Relaxed point defects in AlTaO4 (I41md)

Each is one defect in a periodic cell, named by the atoms that it adds and removes. Nearby atoms may have rearranged, and its site needn't be the most stable one. Unless it was free, the lattice is the bulk crystal's, which may come from another functional.

One O vacancy (Al16O63Ta16, charge +2), relaxed in r2SCAN:
95
Lattice="6.4677 -6.4677 5.9142 6.4677 6.4677 5.9142 -6.4677 -6.4677 5.9142" pbc="T T T"
O 1.231 0.059 1.441
O 0.002 -1.947 2.967
Al -3.23 -3.263 3.055
Al 3.232 -3.264 3.053
O 3.238 -1.314 3.055
O 3.243 1.277 3.062
Al 3.233 3.222 3.071
O 4.549 -3.278 4.493
O -1.991 -3.222 4.466
O 1.994 -3.222 4.465
O 1.295 0.021 4.532
Al 3.239 -0.02 4.53
O 4.502 3.214 4.461
Ta 0 -3.196 4.6
O -3.214 -5.215 5.944
O 3.215 -5.216 5.944
O 3.227 -1.267 5.938
O 3.265 1.232 5.934
Al 0.002 -6.458 5.999
O 0.002 -4.482 6.023
O 0.002 -1.902 6.038
Al 6.469 -0.013 6.013
O 6.47 1.898 6.013
Al 6.471 6.191 6.004
Ta -3.222 -3.247 6.09
Ta 3.221 -3.247 6.087
O 6.47 -2.098 6.056
Ta 3.24 3.21 6.081
O 6.47 4.426 6.07
O -1.254 -6.451 7.409
O 1.258 -6.45 7.409
O 5.242 -6.409 7.354
O 1.254 0.022 7.446
O 5.228 -0.044 7.417
O 7.71 -0.043 7.417
Ta -3.249 -6.482 7.545
Ta 3.256 -6.481 7.544
O 4.576 -3.25 7.477
O -1.951 -3.217 7.522
Al 0.001 -3.154 7.477
O 1.954 -3.217 7.523
O 4.53 3.209 7.508
Al 6.471 3.209 7.509
Al 6.466 -3.033 7.627
Ta 3.245 -0.018 7.558
O 0.002 -8.377 8.727
O 0.001 -4.436 8.856
O 6.469 -4.447 8.851
O 0.001 -1.944 8.934
O 6.47 2.011 8.91
O 3.233 -7.782 8.969
Ta 6.471 -6.437 9.031
Ta 0.003 -6.333 8.972
O 3.229 -5.191 8.976
Al 3.239 -3.246 8.983
O 6.469 -1.923 8.999
O 3.235 -1.304 8.995
O 9.704 -1.303 8.995
O 3.235 1.278 8.991
O 9.704 1.278 8.99
Ta 6.466 0.06 9.058
Ta 0.001 -9.413 10.242
O 1.922 -9.745 10.406
O -1.262 -6.549 10.44
O 1.267 -6.549 10.44
Al 3.235 -6.488 10.444
O 5.178 -6.449 10.445
O 1.969 -3.254 10.375
O 4.49 -3.264 10.378
O 8.45 -3.265 10.378
Ta 0.003 -3.276 10.514
Ta 6.471 -3.257 10.517
O 1.262 0.035 10.526
Al 3.232 -0.004 10.458
O 5.174 0.025 10.473
O 7.763 0.023 10.471
Al 9.701 -0.005 10.457
O 3.208 -5.236 11.848
O 3.242 -7.735 11.852
Al 6.469 -6.46 11.936
O 6.47 -1.951 11.918
O 3.222 -1.27 11.855
O 9.716 -1.27 11.855
O 6.469 -4.551 11.951
Ta 3.235 -3.258 11.993
Al 6.47 -3.282 13.319
O 1.894 -9.718 13.393
O 5.216 -6.446 13.359
O 1.943 -3.259 13.42
O 4.536 -3.261 13.417
O 8.403 -3.261 13.417
Ta 3.222 -6.485 13.471
Ta 6.466 -6.446 14.95
O 6.469 -4.435 14.853
O 5.208 -6.432 16.442

One O vacancy (Al16O63Ta16, charge +1, atomic moments summing to 0.5 μB), loosely relaxed in r2SCAN:
95
Lattice="6.4677 -6.4677 5.9142 6.4677 6.4677 5.9142 -6.4677 -6.4677 5.9142" pbc="T T T"
O 1.233 0.056 1.445
O 0.002 -1.956 2.962
Al -3.232 -3.253 3.055
Al 3.234 -3.253 3.054
O 3.225 -1.305 3.053
O 3.241 1.278 3.065
Al 3.234 3.223 3.063
O -1.982 -3.227 4.461
O 1.985 -3.227 4.461
O 4.514 -3.228 4.486
O 1.293 0.012 4.534
Al 3.238 -0.018 4.53
O 4.496 3.221 4.455
Ta 0.001 -3.213 4.597
O -3.222 -5.215 5.935
O 3.226 -5.215 5.936
O 3.227 -1.263 5.943
O 3.258 1.236 5.931
Al 0.002 -6.462 6.001
O 0.001 -4.499 6.022
O 0.001 -1.919 6.03
Al 0.002 -0.004 6.018
Al 6.469 0.025 6.016
O 6.469 1.924 6.003
Al 6.469 6.248 5.988
Ta -3.23 -3.245 6.079
Ta 3.233 -3.245 6.079
O 6.469 -2.026 6.126
Ta 3.243 3.215 6.077
O 6.469 4.451 6.054
O -1.257 -6.46 7.406
O 1.261 -6.459 7.406
O 5.238 -6.412 7.359
O 1.256 0.006 7.43
O 5.222 -0.012 7.42
O 7.717 -0.012 7.42
Ta -3.245 -6.476 7.543
Ta 3.249 -6.476 7.543
O 4.556 -3.254 7.497
O -1.948 -3.227 7.514
Al 0.002 -3.182 7.484
O 1.951 -3.227 7.514
O 4.531 3.214 7.508
Al 6.47 3.211 7.492
Al 6.469 -3.092 7.617
Ta 3.237 -0.012 7.556
O 0.002 -8.436 8.757
O 0.001 -4.478 8.868
O 6.469 -4.462 8.869
O 0.002 -1.956 8.915
O 6.469 2.001 8.902
O 3.245 -7.773 8.967
Ta 6.47 -6.45 9.028
Ta 0.003 -6.415 8.985
O 3.23 -5.19 8.979
Al 3.237 -3.245 8.977
O 6.469 -1.937 8.982
O 3.241 -1.301 8.989
O 9.697 -1.301 8.989
Ta 6.469 0.042 9.049
O 3.227 1.283 8.991
O 9.712 1.283 8.991
O 1.957 -9.697 10.4
Ta 0.002 -9.454 10.41
O -1.27 -6.534 10.449
Al 3.233 -6.486 10.444
O 5.178 -6.456 10.447
O 4.491 -3.259 10.378
O 8.448 -3.26 10.378
O 1.976 -3.248 10.368
O 1.274 -6.534 10.45
Ta 6.47 -3.251 10.533
Ta 0.002 -3.244 10.478
O 1.276 0.004 10.501
Al 3.233 -0.006 10.452
O 5.174 0.021 10.468
O 7.764 0.021 10.468
Al 9.704 -0.006 10.452
O 3.213 -5.232 11.845
O 3.244 -7.73 11.857
O 6.469 -1.944 11.92
O 3.225 -1.266 11.854
O 9.712 -1.266 11.854
O 6.469 -4.549 11.953
Ta 3.23 -3.253 11.991
O 5.215 -6.462 13.343
O 1.914 -9.722 13.41
O 1.94 -3.254 13.421
O 4.522 -3.258 13.411
Al 6.47 -3.277 13.365
O 8.416 -3.258 13.411
Ta 3.233 -6.479 13.47
O 6.469 -4.457 14.812
Ta 6.469 -6.393 14.95
O 5.194 -6.463 16.416

One Al vacancy (Al15O64Ta16, charge -3), loosely relaxed in r2SCAN:
95
Lattice="6.4677 -6.4677 5.9142 6.4677 6.4677 5.9142 -6.4677 -6.4677 5.9142" pbc="T T T"
O 1.355 0.001 1.653
O 0.003 -2.007 2.985
Ta 0.001 0.001 2.975
Al 3.237 -3.22 3.056
O 3.284 -1.302 3.079
O 3.284 1.304 3.077
Al 3.237 3.222 3.056
O 4.479 -3.255 4.456
O -1.978 -3.214 4.467
O 1.982 -3.215 4.467
Al 3.202 0.002 4.529
O 4.478 3.258 4.456
Ta 0.002 -3.193 4.596
O 1.28 0.002 4.552
O -3.206 -5.209 5.935
O 3.211 -5.209 5.935
O 3.246 -1.258 5.936
O 3.248 1.26 5.936
Al 0.002 -6.467 6.003
O 0.001 -4.525 6.007
O 6.47 -1.891 6.011
Al 0.002 0.001 5.978
Al 6.47 -0.001 5.999
O 6.47 1.89 6.011
O 6.469 -4.385 6.086
Ta 3.255 -3.236 6.073
O 0.002 -1.955 6.05
Ta 3.254 3.237 6.074
O 6.47 4.387 6.084
O -1.236 -6.468 7.403
O 1.239 -6.467 7.404
O 1.255 0.001 7.39
O 5.211 0 7.418
O 7.728 0.001 7.419
Al 0.002 -3.254 7.504
O -1.942 -3.232 7.495
O 1.946 -3.233 7.495
O 4.52 -3.231 7.52
Al 6.47 -3.187 7.482
O 4.52 3.236 7.52
Al 6.47 3.191 7.483
Ta -3.228 -6.468 7.551
Ta 3.23 -6.468 7.552
O 5.115 -6.468 7.567
Ta 3.181 0 7.561
O 0.002 -8.432 8.883
O 0.001 -4.502 8.882
O 6.469 -4.459 8.898
O 0.002 -1.996 8.89
O 6.47 -1.975 8.905
O 3.302 1.319 8.949
O 9.639 1.319 8.95
O 6.469 1.977 8.904
Al 3.235 -9.688 8.97
O 3.186 -7.77 8.993
Ta 0.001 -6.468 9.038
O 3.187 -5.164 8.992
Al 3.235 -3.246 8.97
O 3.3 -1.316 8.951
O 9.639 -1.316 8.951
Ta 6.469 0.001 8.991
Ta 0.002 0 9.158
O 1.454 0.004 10.266
O 1.994 -9.725 10.37
Al 3.267 -6.466 10.443
O 4.49 -3.251 10.381
O 8.449 -3.251 10.381
O 1.993 -3.211 10.37
Al 3.274 0.002 10.437
Al 9.665 0.002 10.437
Ta 0.003 -9.773 10.54
O -1.304 -6.466 10.453
O 1.306 -6.466 10.453
O 5.19 -6.466 10.466
Ta 6.47 -3.274 10.51
Ta 0.002 -3.165 10.542
O 5.184 0.001 10.454
O 7.754 0.002 10.453
O 3.259 -1.256 11.848
O 9.678 -1.256 11.848
O 3.224 -7.726 11.85
O 3.224 -5.208 11.851
O 6.47 -1.94 11.92
Ta 3.218 -9.703 11.987
O 6.469 -4.51 11.965
Ta 3.217 -3.231 11.987
O 5.217 -6.467 13.305
O 1.952 -9.699 13.434
O 1.952 -3.232 13.434
O 4.526 -3.231 13.409
Al 6.47 -3.212 13.418
O 8.413 -3.232 13.409
Ta 3.29 -6.467 13.475
O 6.468 -4.47 14.803
O 5.018 -6.465 16.181

One Ta vacancy (Al16O64Ta15, charge -5), loosely relaxed in r2SCAN:
95
Lattice="6.4677 -6.4677 5.9142 6.4677 6.4677 5.9142 -6.4677 -6.4677 5.9142" pbc="T T T"
Al 0.001 -0.001 0.148
O 1.331 0 1.331
O 0.002 -2.046 2.934
Al -3.22 -3.222 3.058
Al 3.222 -3.223 3.058
O 3.251 -1.315 3.083
O 3.25 1.314 3.083
Al 3.222 3.221 3.058
O -1.995 -3.21 4.468
O 1.998 -3.21 4.468
O 4.49 -3.248 4.463
Ta 0.002 -2.99 4.486
O 4.49 3.248 4.463
Al 3.132 -0.001 4.556
O 1.4 -0.002 4.724
Al 0.002 0 5.758
O -3.188 -5.207 5.924
O 3.191 -5.207 5.924
Al 0.001 -6.467 6.026
O 0.001 -4.503 5.987
O 6.468 -4.516 5.998
O 6.468 -1.943 6.021
O 3.312 -1.28 5.991
Al 6.469 -0.001 5.996
O 3.311 1.278 5.991
O 6.469 1.941 6.022
O 6.469 4.515 5.998
Ta -3.198 -3.262 6.074
Ta 3.203 -3.262 6.074
O 0 -1.953 6.103
O 5.139 -6.468 7.246
O -1.262 -6.468 7.431
O 1.265 -6.468 7.432
Al 0.002 -3.286 7.427
O 5.228 -0.001 7.42
O 7.709 -0.001 7.42
O -1.95 -3.232 7.536
O 1.953 -3.232 7.535
O 4.522 -3.246 7.492
Al 6.47 -3.229 7.501
O 1.284 0 7.469
Ta 3.237 -0.001 7.542
O 4.522 3.245 7.491
Al 6.469 3.228 7.5
Ta -3.369 -6.469 7.601
Ta 3.372 -6.469 7.6
O 6.47 -4.422 8.848
O 0.001 -8.457 8.886
O 0.001 -4.48 8.886
O 0.002 -1.994 8.892
O 6.469 -1.961 8.903
O 6.469 1.961 8.903
O 3.22 -7.782 8.997
Ta 0.001 -6.469 8.986
O 3.22 -5.155 8.997
Al 3.247 -3.247 8.972
O 3.264 -1.299 8.994
O 9.672 -1.299 8.994
Ta 0.001 -0.001 8.991
O 3.263 1.298 8.993
O 9.672 1.298 8.993
Ta 6.469 0 9.06
O 1.981 -9.716 10.378
Ta 6.469 -3.478 10.399
O 4.472 -3.259 10.382
O 8.466 -3.259 10.382
O 1.98 -3.221 10.377
O 1.304 0 10.434
Ta 0.002 -9.71 10.495
O -1.29 -6.468 10.455
O 1.292 -6.468 10.455
Al 3.339 -6.468 10.471
Ta 0.001 -3.227 10.495
Al 3.243 0 10.456
O 5.165 0 10.461
O 7.772 0 10.462
Al 9.695 0 10.456
O 5.07 -6.467 10.639
O 3.279 -1.262 11.838
O 9.658 -1.262 11.838
O 3.159 -7.747 11.906
O 3.158 -5.189 11.906
O 6.469 -1.966 11.9
O 6.469 -4.515 12.017
Ta 3.268 -3.207 11.988
Ta 9.67 -3.207 11.988
Al 6.469 -3.182 13.342
O 1.949 -9.713 13.405
O 5.185 -6.468 13.385
O 1.949 -3.223 13.405
O 4.518 -3.236 13.449
O 8.42 -3.235 13.449
Ta 3.233 -6.469 13.456
O 6.469 -4.475 14.806
O 5.165 -6.468 16.347

One Ta vacancy (Al16O64Ta15, charge -4, atomic moments summing to 0.8 μB), loosely relaxed in r2SCAN:
95
Lattice="6.4677 -6.4677 5.9142 6.4677 6.4677 5.9142 -6.4677 -6.4677 5.9142" pbc="T T T"
Al 0.001 -0.001 0.158
O 1.329 0 1.342
O 0.002 -2.046 2.953
Al 3.226 -3.218 3.057
O 3.24 -1.305 3.088
O 3.227 1.303 3.094
Al 3.224 3.22 3.057
O -1.995 -3.219 4.463
O 1.997 -3.22 4.464
O 4.49 -3.24 4.464
Ta 0.002 -3.02 4.491
Al 3.196 0.002 4.54
O 4.49 3.242 4.461
O 1.38 -0.041 4.765
O -3.189 -5.205 5.921
O 3.193 -5.205 5.921
Al 0.001 -0.006 5.904
Al 0.001 -6.462 6.024
O 0.001 -4.509 5.989
O 6.468 -4.52 6.003
O 6.469 -1.943 6.02
O 3.267 -1.266 5.967
Al 6.469 -0.001 5.988
O 3.281 1.27 5.97
O 6.469 1.943 6.022
O 6.469 4.519 5.999
Ta -3.197 -3.263 6.071
Ta 3.201 -3.263 6.07
O 0.001 -1.956 6.098
O 5.141 -6.469 7.256
O -1.265 -6.465 7.431
O 1.267 -6.464 7.431
Al 0.002 -3.286 7.436
O 1.27 0.002 7.447
O 5.22 -0.002 7.406
O 7.717 -0.001 7.406
O -1.95 -3.238 7.534
O 1.952 -3.239 7.533
O 4.519 -3.239 7.489
Al 6.469 -3.243 7.503
Ta 3.244 0.002 7.547
O 4.519 3.243 7.49
Al 6.469 3.241 7.501
Ta -3.37 -6.47 7.587
Ta 3.372 -6.47 7.586
O 0.002 -8.457 8.889
O 0.001 -4.481 8.891
O 6.469 -4.424 8.879
O 0.002 -1.989 8.89
O 6.469 -1.954 8.887
O 6.469 1.957 8.89
Al 3.244 -9.685 8.971
O 3.23 -7.773 9.002
Ta 0.001 -6.47 8.971
O 3.242 -5.165 9.008
Al 3.246 -3.248 8.971
O 3.253 -1.297 8.986
O 9.683 -1.297 8.985
Ta 0.002 -0.002 9.017
O 3.253 1.299 8.986
O 9.684 1.299 8.986
Ta 6.47 0.003 9.055
O 1.981 -9.709 10.378
Ta 6.469 -3.427 10.406
O 1.981 -3.226 10.375
O 4.472 -3.248 10.379
O 8.465 -3.249 10.38
O 1.308 0.001 10.435
Ta 0.002 -9.708 10.5
O -1.289 -6.467 10.452
O 1.291 -6.467 10.452
Al 3.275 -6.466 10.454
Ta 0.002 -3.231 10.499
Al 3.245 0 10.455
O 5.165 0.001 10.453
O 7.773 0.001 10.454
Al 9.693 0 10.454
O 5.09 -6.507 10.679
O 3.278 -1.262 11.835
O 9.659 -1.262 11.836
O 3.202 -7.734 11.881
O 3.189 -5.198 11.885
O 6.469 -1.953 11.906
O 6.469 -4.516 11.997
Ta 3.266 -3.206 11.986
Ta 9.673 -3.206 11.985
Al 6.469 -3.186 13.349
O 1.951 -9.707 13.402
O 5.2 -6.466 13.362
O 1.951 -3.225 13.404
O 4.519 -3.232 13.444
O 8.419 -3.232 13.444
Ta 3.227 -6.466 13.461
O 6.469 -4.48 14.803
O 5.162 -6.467 16.348

One interstitial O atom (Al16O65Ta16, charge -2), loosely relaxed in r2SCAN:
97
Lattice="6.4677 -6.4677 5.9142 6.4677 6.4677 5.9142 -6.4677 -6.4677 5.9142" pbc="T T T"
O 1.199 0.155 1.315
O -0.13 -2.009 2.972
O 3.205 1.383 3.033
O 2.13 -0.965 3.086
Ta 0.265 -0.075 3.079
O 1.975 -3.251 4.428
O 4.448 -3.246 4.421
O -2.006 -3.27 4.462
Al 3.22 0.025 4.485
O 4.47 3.223 4.476
Ta -0.029 -3.233 4.582
O 1.207 0.27 4.746
O -3.249 -5.228 5.942
O 3.219 -5.208 5.934
O 3.22 -1.242 5.892
Al 0.067 -6.479 6.001
Al 6.364 -6.476 5.997
O 0.046 -4.507 5.997
O 6.371 -4.502 5.994
O -0.004 -1.941 6.014
O 6.428 -1.936 6.009
Al 6.532 0.031 5.994
O 3.211 1.271 5.976
O 6.445 4.509 5.98
Ta -3.253 -3.308 6.074
Ta 3.22 -3.233 6.054
O 6.55 1.984 6.125
O -1.236 -6.334 7.232
O 1.238 -6.482 7.448
O 5.196 -6.487 7.445
O 1.227 -0.007 7.433
O 5.204 -0.004 7.435
O 7.718 -0.039 7.422
O -1.951 -3.203 7.484
Al -0.004 -3.233 7.482
O 1.931 -3.213 7.49
O 4.498 -3.213 7.498
Al 6.435 -3.236 7.481
Ta 3.216 0.003 7.53
O 4.505 3.219 7.504
Al 6.451 3.248 7.49
Ta -3.25 -6.541 7.615
Ta 3.216 -6.468 7.587
O 0.083 -8.472 8.884
O -0.044 -4.488 8.86
O 6.472 -4.491 8.866
O -0.01 -1.995 8.915
O 6.441 -1.996 8.912
O 6.469 1.967 8.901
Al 3.214 -9.708 8.969
O 3.217 -7.783 8.981
O -2.167 -7.401 9.033
Ta -0.295 -6.533 9.004
O 3.218 -5.153 8.979
Al 3.213 -3.225 8.962
Al 9.679 -3.239 8.973
O 3.212 -1.295 8.983
O 9.681 -1.332 8.999
Ta 0.006 -0.027 9.029
Ta 6.425 -0.027 9.031
O 9.682 1.211 8.968
O 3.214 1.285 8.971
Al 9.676 3.049 8.956
O 1.963 -9.737 10.378
O 1.233 -6.469 10.412
Al 3.224 -6.474 10.416
O 5.204 -6.47 10.412
O 1.964 -3.247 10.374
O 4.461 -3.241 10.377
O 8.424 -3.242 10.391
O 1.282 0.008 10.432
O 5.146 0.001 10.431
Al 9.683 -0.013 10.449
Ta -0.012 -9.696 10.491
Ta -0.027 -3.349 10.502
Ta 6.45 -3.344 10.499
Al 3.213 -0.011 10.457
O 7.757 -0.008 10.452
O -1.23 -6.165 10.669
O 3.217 -7.741 11.819
Al 6.372 -6.439 11.903
O 3.217 -5.23 11.867
O 6.454 -1.96 11.898
O 3.207 -1.268 11.868
O 9.682 -1.252 11.854
O 6.355 -4.487 12.031
Ta 3.208 -3.253 11.978
Ta 9.678 -3.219 11.999
O 5.182 -6.506 13.333
O 1.907 -9.671 13.392
Ta 3.216 -6.576 13.43
O 4.475 -3.227 13.449
Al 6.44 -3.218 13.401
O 8.39 -3.246 13.422
O 1.947 -3.237 13.451
O 6.424 -4.498 14.811
O 5.14 -6.477 16.363

One interstitial O atom (Al16O65Ta16, charge -1, atomic moments summing to 0.9 μB), loosely relaxed in r2SCAN:
97
Lattice="6.4677 -6.4677 5.9142 6.4677 6.4677 5.9142 -6.4677 -6.4677 5.9142" pbc="T T T"
O 1.207 0.124 1.311
O -0.125 -2.008 2.971
O 3.211 1.381 3.046
O 2.119 -0.948 3.11
Ta 0.228 -0.076 3.068
O 1.976 -3.251 4.425
O 4.45 -3.249 4.421
O -2.004 -3.271 4.463
Al 3.217 0.078 4.535
O 4.469 3.228 4.476
Ta -0.026 -3.249 4.581
O 1.228 0.268 4.736
O 3.217 -5.204 5.937
O 3.218 -1.232 5.893
Al 0.066 -6.482 5.989
Al 6.364 -6.481 5.987
O -3.251 -5.223 5.953
O 0.04 -4.514 6.004
O 6.383 -4.512 6.004
O 0.001 -1.942 6.003
O 6.425 -1.941 6
Al 6.522 0.01 6
O 3.213 1.285 5.994
O 6.441 4.508 5.988
Ta -3.253 -3.289 6.07
Ta 3.217 -3.226 6.055
O 6.531 1.966 6.1
O -1.245 -6.351 7.226
O 1.227 -0.011 7.431
O 5.203 -0.01 7.431
O 7.717 -0.044 7.417
O 1.229 -6.48 7.452
O 5.202 -6.482 7.451
O -1.952 -3.204 7.485
Al -0.006 -3.238 7.481
O 1.929 -3.213 7.491
O 4.5 -3.213 7.496
Al 6.435 -3.24 7.481
Ta 3.215 -0.001 7.548
O 4.506 3.225 7.507
Al 6.445 3.238 7.484
Ta -3.252 -6.505 7.601
Ta 3.216 -6.459 7.584
O 0.084 -8.475 8.885
O -0.049 -4.498 8.868
O 6.478 -4.5 8.871
O -0.012 -1.998 8.908
O 6.441 -1.998 8.907
O 6.472 1.966 8.892
Al 3.214 -9.706 8.97
O 3.215 -7.773 8.982
O -2.153 -7.402 9.036
Ta -0.26 -6.54 8.984
O 3.216 -5.152 8.985
Al 3.213 -3.225 8.962
Al 9.681 -3.226 8.973
O 3.214 -1.296 8.99
O 9.682 -1.327 9.001
Ta 0.004 -0.027 9.026
Ta 6.426 -0.027 9.027
O 9.682 1.206 8.965
O 3.214 1.286 8.977
Al 9.679 3.025 8.958
O 1.963 -9.74 10.377
O 1.216 -6.475 10.41
Al 3.218 -6.467 10.416
O 5.216 -6.476 10.41
O 1.964 -3.24 10.377
O 4.463 -3.237 10.378
O 8.426 -3.239 10.39
O 1.28 0.005 10.431
O 5.149 0.002 10.431
Ta -0.013 -9.716 10.493
Ta -0.027 -3.325 10.495
Ta 6.452 -3.324 10.494
Al 3.214 -0.008 10.461
O 7.756 -0.009 10.45
Al 9.683 -0.012 10.452
O -1.261 -6.185 10.654
O 3.215 -7.734 11.809
Al 6.378 -6.458 11.913
O 3.215 -5.224 11.864
O 6.457 -1.961 11.904
O 3.211 -1.261 11.875
O 9.682 -1.242 11.86
O 6.368 -4.503 12.011
Ta 3.211 -3.247 11.973
Ta 9.68 -3.207 12.003
O 5.181 -6.511 13.33
O 1.91 -9.672 13.396
Ta 3.215 -6.576 13.431
Al 6.449 -3.229 13.397
O 8.389 -3.242 13.423
O 1.946 -3.222 13.454
O 4.479 -3.218 13.453
O 6.423 -4.501 14.804
O 5.14 -6.477 16.363

One interstitial Al atom (Al17O64Ta16, charge +3), loosely relaxed in r2SCAN:
97
Lattice="6.4677 -6.4677 5.9142 6.4677 6.4677 5.9142 -6.4677 -6.4677 5.9142" pbc="T T T"
Al -0.056 -0.075 0.092
O 1.249 0.014 1.422
Al 3.247 -3.244 3.034
O 0.101 -1.984 2.974
Al -1.649 -1.659 3.013
O 3.182 -1.266 3.056
Ta 0.328 0.169 3.094
O 3.142 1.293 3.063
O -1.964 -3.045 4.311
O 4.469 -3.212 4.443
O 1.998 -3.27 4.46
Al 3.28 0.051 4.538
O 4.472 3.235 4.463
Ta 0.096 -3.37 4.638
O 1.341 0.027 4.661
O -3.176 -5.192 5.913
O 3.293 -5.187 5.889
O 3.243 -1.227 5.921
Al -0.021 -6.501 6.003
O 0.008 -1.996 5.994
O 6.444 -1.956 6.013
Al -0.009 -0.072 6.014
Al 6.452 -0.007 6.035
O 3.303 1.295 5.988
O 6.427 1.93 6.05
O 6.466 4.482 6.042
O -0.053 -4.574 6.067
O 6.374 -4.567 6.062
Ta 3.285 -3.146 6.079
O -1.246 -6.488 7.433
O 1.235 -6.444 7.414
O 1.25 -0.015 7.417
O 5.204 -0.032 7.438
O 7.725 0.005 7.412
Ta -3.161 -6.475 7.513
Ta 3.138 -6.26 7.457
O 1.945 -3.27 7.466
O -1.946 -3.233 7.514
Al -0.011 -3.246 7.511
O 4.522 -3.227 7.527
Al 6.465 -3.197 7.479
Al 6.601 3.175 7.459
O 5.172 -6.684 7.605
Ta 3.221 -0.008 7.556
O 4.487 3.432 7.643
O 0.025 -8.464 8.92
O -0.007 -4.513 8.902
O 6.488 -4.455 8.889
O 0.012 -2.006 8.901
O 6.498 -1.99 8.898
O 6.457 1.981 8.886
O 3.105 -7.715 8.966
O 3.216 -5.152 9.011
Al 3.215 -3.205 8.978
Al 9.687 -3.227 8.969
O 3.208 -1.299 8.982
O 9.682 -1.305 8.977
Ta -0.002 -0.029 9.034
Ta 6.475 -0.03 9.023
O 3.219 1.259 9.006
O 9.724 1.276 8.97
Ta 0.007 -6.508 9.07
O 5.213 -6.688 10.234
O 1.945 -9.763 10.417
Al 3.153 -6.417 10.444
O 1.977 -3.25 10.394
O 4.492 -3.201 10.354
O 8.444 -3.214 10.418
Al 3.218 -0.021 10.45
Al 9.704 -0.028 10.413
Ta -0.036 -9.763 10.535
O -1.306 -6.466 10.46
O 1.268 -6.439 10.5
Ta 0.008 -3.268 10.497
O 1.275 -0.01 10.462
O 5.179 -0.028 10.453
O 7.757 0.016 10.476
Ta 6.454 -3.185 10.559
O 3.229 -7.713 11.812
O 3.302 -5.218 11.835
O 6.399 -4.57 11.875
O 3.227 -1.255 11.861
O 9.684 -1.223 11.891
Ta 3.249 -9.676 11.998
Ta 3.279 -3.248 11.974
Ta 9.718 -3.19 11.964
O 6.459 -1.942 11.987
O 5.214 -6.522 13.31
O 1.942 -9.694 13.382
O 1.987 -3.276 13.411
Al 6.445 -3.259 13.429
O 8.365 -3.298 13.384
O 4.538 -3.222 13.428
Ta 3.241 -6.477 13.461
O 6.445 -4.512 14.815
Al 9.451 -3.411 14.869
O 5.164 -6.519 16.39

One interstitial Ta atom (Al16O64Ta17, charge +5), loosely relaxed in r2SCAN:
97
Lattice="6.4677 -6.4677 5.9142 6.4677 6.4677 5.9142 -6.4677 -6.4677 5.9142" pbc="T T T"
O 1.194 -0.123 1.534
O 3.211 1.346 3.047
Al 3.281 3.242 3.034
Al 3.294 -3.112 3.075
O 3.257 -1.228 3.13
O -0.024 -1.846 3.24
O -1.963 -3.271 4.442
O 1.984 -3.233 4.443
O 4.483 -3.281 4.452
O 1.272 0.101 4.544
O 4.527 3.195 4.521
Al 3.225 0.056 4.559
Ta 0.024 -3.309 4.664
O 3.235 -1.215 5.93
Al -0.023 -6.426 6.037
Al 6.436 -6.341 5.996
O -3.278 -5.184 5.987
O 3.224 -5.193 5.965
Ta -3.246 -3.257 6.044
O 6.427 -1.99 5.991
O 0.005 -1.929 5.994
Al 6.399 -0.195 5.976
Al 0.029 0.01 6.011
O 3.196 1.311 5.966
O -0.012 -4.518 6.11
O 6.444 -4.511 6.102
Ta 3.227 -3.202 6.08
O 6.649 2.183 6.207
O 5.239 -6.711 7.439
O -1.295 -6.466 7.43
O 1.223 -6.485 7.435
O 1.237 0.001 7.416
O 7.682 -0.026 7.397
O 5.216 0.056 7.389
Ta 6.3 3.843 7.436
Ta 3.172 -6.481 7.55
Al 0.001 -3.158 7.465
O 1.928 -3.175 7.501
O 4.51 -3.183 7.501
Al 6.455 -3.164 7.464
O -1.951 -3.091 7.5
Ta 3.197 0.008 7.549
Al 8.028 1.713 7.468
O 4.47 3.356 7.522
Ta -3.283 -6.45 7.593
O -0.018 -4.472 8.818
O 9.458 1.319 8.751
O 6.632 2.062 8.755
O -0.024 -8.439 8.938
O 6.471 -4.392 8.857
Al 3.205 -3.205 8.917
O 0.016 -1.961 8.926
O 6.426 -1.934 8.905
Al 3.167 -9.661 8.997
O 3.188 -7.721 9.017
Ta -0.066 -6.515 9.013
O 3.225 -5.146 8.96
O 3.242 -1.243 9.012
O 3.221 1.339 8.953
Ta 6.396 -6.273 9.11
O 9.712 -1.283 9.09
Ta 6.305 -0.05 9.068
Ta 0.036 0.023 9.063
O 4.513 -3.249 10.314
O 8.453 -3.206 10.327
O 1.956 -9.695 10.4
Al 3.129 -6.377 10.433
Ta 0.037 -3.346 10.352
O 2.002 -3.219 10.398
Al 3.19 0.086 10.442
O 7.687 0.078 10.423
Al 9.623 0.071 10.445
Ta -0.024 -9.802 10.491
O -1.305 -6.369 10.496
O 1.216 -6.373 10.488
O 5.114 -6.312 10.512
Ta 6.514 -3.206 10.53
O 1.284 0.121 10.485
O 5.118 0.114 10.512
O -0.033 -1.768 11.67
O 3.212 -7.666 11.774
O 3.227 -1.198 11.834
O 9.658 -1.225 11.828
O 6.471 -4.47 11.948
Ta 9.587 -3.204 11.924
Ta 3.439 -3.097 11.868
O 6.432 -1.895 11.911
O 2.985 -5.102 12.058
O 5.235 -6.451 13.317
O 1.955 -9.593 13.406
Ta 3.389 -6.739 13.439
O 4.523 -3.164 13.438
Al 6.475 -3.194 13.417
O 8.4 -3.165 13.428
O 1.964 -3.012 13.427
O 6.483 -4.466 14.763
O 5.124 -6.321 16.298
